Relaxed crystal structures

Cu3Mo2O10 (P21/c), relaxed in r2SCAN+U:
{"group": "P2_1/c", "cell": {"a": 5.378, "b": 13.631, "c": 7.556, "beta": 131.55}, "sites": [["Cu", "2a", 0, 0, 0], ["Cu", "4e", 0.339, 0.0701, 0.54], ["Mo", "4e", 0.477, 0.653, 0.4249], ["O", "4e", 0.098, 0.6142, 0.1465], ["O", "4e", 0.1808, 0.1233, 0.0576], ["O", "4e", 0.2452, 0.5186, 0.8145], ["O", "4e", 0.4706, 0.0916, 0.8446], ["O", "4e", 0.4776, 0.7222, 0.956]]}

Cu2MoO5 (I41/a), relaxed in r2SCAN+U:
{"group": "I4_1/a", "origin": 1, "cell": {"a": 5.91, "c": 10.795}, "sites": [["Mo", "4a", 0, 0, 0], ["O", "4b", 0, 0, 0.5], ["Cu", "8d", 0, 0.25, 0.625], ["O", "16f", 0.1985, 0.1502, 0.0909]]}

CuMoO4 (I41md), relaxed in r2SCAN+U:
{"group": "I4_1md", "cell": {"a": 6.482, "c": 6.204}, "sites": [["Cu", "4a", 0, 0, 0], ["Mo", "4a", 0, 0, 0.5219], ["O", "8b", 0, 0.29, 0.9646], ["O", "8b", 0, 0.3039, 0.5244]]}

CuMoO3 (R-3c), relaxed in r2SCAN+U:
{"group": "R-3c", "cell": {"a": 5.166, "c": 13.922}, "sites": [["Cu", "6a", 0, 0, 0.25], ["Mo", "6b", 0, 0, 0], ["O", "18e", 0.3829, 0, 0.25]]}

Cu2MoO5 (I41/a), relaxed in r2SCANh:
{"group": "I4_1/a", "origin": 1, "cell": {"a": 5.887, "c": 10.782}, "sites": [["Mo", "4a", 0, 0, 0], ["O", "4b", 0, 0, 0.5], ["Cu", "8d", 0, 0.25, 0.625], ["O", "16f", 0.1993, 0.149, 0.0904]]}

Cu2MoO5 (Cmce), relaxed in r2SCAN+U:
{"group": "Cmce", "cell": {"a": 6.525, "b": 9.544, "c": 13.871}, "sites": [["Cu", "8c", 0.25, 0.25, 0], ["Cu", "8f", 0, 0.9618, 0.0993], ["Mo", "8f", 0, 0.4668, 0.1507], ["O", "8f", 0, 0.1392, 0.02], ["O", "8f", 0, 0.5304, 0.27], ["O", "8f", 0, 0.6112, 0.0737], ["O", "16g", 0.2792, 0.8617, 0.1252]]}
